Relaxed surfaces of HfCoAs (F-43m)

Miller indices refer to the conventional cell with roughly a = 5.8 Å. A slab's termination, or an adsorbate's site, needn't be the most stable one. Unless it was free, the lattice is the bulk crystal's, which may come from another functional.

A (111) slab (5 As, 5 Co and 5 Hf atoms), relaxed in r2SCAN with the first 5 atoms held:
15
Lattice="4.0791 0 0 -2.0395 3.5326 0 0 0 29.9874" pbc="T T F"
Hf 0 2.355 12.496
As 0 0 14.161
Co 0 2.355 14.994
Hf 2.04 1.178 15.826
As 0 2.355 17.492
As 0 2.355 7.702
Co 2.04 1.178 8.317
Hf 0 0 9.153
As 2.04 1.178 10.839
Co 0 0 11.662
Co 2.04 1.178 18.317
Hf 0 0 19.161
As 2.04 1.178 20.836
Co 0 0 21.658
Hf 0 2.355 22.502

A (110) slab (8 As, 8 Co and 8 Hf atoms), relaxed in r2SCAN:
24
Lattice="4.0791 0 0 0 5.7687 0 0 0 29.2767" pbc="T T F"
As 0 2.803 7.522
Hf 0 5.669 7.496
Co 2.04 1.39 7.608
As 2.04 0.003 9.532
Hf 2.04 2.897 9.524
Co 0 4.395 9.536
Hf 0 0.032 11.579
Co 2.04 1.463 11.58
As 0 2.908 11.585
As 2.04 0.022 13.619
Hf 2.04 2.908 13.62
Co 0 4.353 13.621
Hf 0 0.024 15.657
Co 2.04 1.468 15.656
As 0 2.906 15.658
As 2.04 0.024 17.692
Hf 2.04 2.916 17.697
Co 0 4.347 17.697
Co 2.04 1.511 19.741
As 0 2.888 19.745
Hf 0 0.013 19.752
Co 0 4.274 21.669
Hf 2.04 2.785 21.781
As 2.04 5.688 21.754

A (100) slab (10 As, 10 Co and 10 Hf atoms), relaxed in r2SCAN:
30
Lattice="5.7687 0 0 0 5.7687 0 0 0 29.4216" pbc="T T F"
Co 1.442 4.326 7.768
As 0.009 2.893 8.907
As 2.876 5.76 8.907
Hf 5.706 0.062 8.965
Hf 2.947 2.822 8.965
Co 1.442 1.442 10.409
Co 4.326 4.326 10.409
As 5.765 0.004 11.829
Hf 0.003 2.888 11.821
As 2.888 2.88 11.829
Hf 2.881 5.765 11.821
Co 4.326 1.442 13.263
Co 1.442 4.326 13.269
As 2.885 0 14.711
Hf 5.768 0 14.711
As 0 2.884 14.711
Hf 2.885 2.884 14.711
Co 1.442 1.442 16.153
Co 4.326 4.326 16.158
Hf 2.881 0.003 17.6
Hf 0.003 2.881 17.6
As 2.888 2.888 17.593
As 5.765 5.765 17.593
Co 4.326 1.442 19.013
Co 1.442 4.326 19.013
As 2.876 0.009 20.515
As 0.009 2.876 20.515
Hf 2.947 2.947 20.456
Hf 5.706 5.706 20.456
Co 1.442 1.442 21.654

A (331) slab (10 As, 10 Co and 10 Hf atoms), relaxed in r2SCAN with the first 12 atoms held:
30
Lattice="4.0791 0 0 2.0395 8.8901 0 0 0 27.5725" pbc="T T F"
As 4.079 3.743 11.47
Co 2.04 2.339 11.801
Hf 4.079 0.936 12.132
As 2.04 7.018 12.794
Co 4.079 5.615 13.125
Hf 2.04 4.211 13.455
As 2.04 1.404 14.117
Co 0 0 14.448
Hf 4.079 7.486 14.779
As 4.079 4.679 15.441
Co 2.04 3.275 15.771
Hf 4.079 1.872 16.102
As 4.08 2.558 7.717
Co 2.04 1.337 7.986
Hf 2.04 8.707 8.19
As 2.04 6.021 8.834
Co 4.079 4.652 9.084
Hf 2.04 3.274 9.472
As 2.04 0.427 10.165
Co 2.04 7.97 10.477
Hf 4.079 6.521 10.779
As 2.04 7.956 16.792
Co 4.079 6.606 17.1
Hf 2.04 5.145 17.435
As 2.04 2.279 18.08
Co 4.079 0.917 18.418
Hf 4.079 8.337 18.852
As 4.079 5.541 19.422
Co 2.04 4.096 19.618
Hf 4.079 2.73 20.021
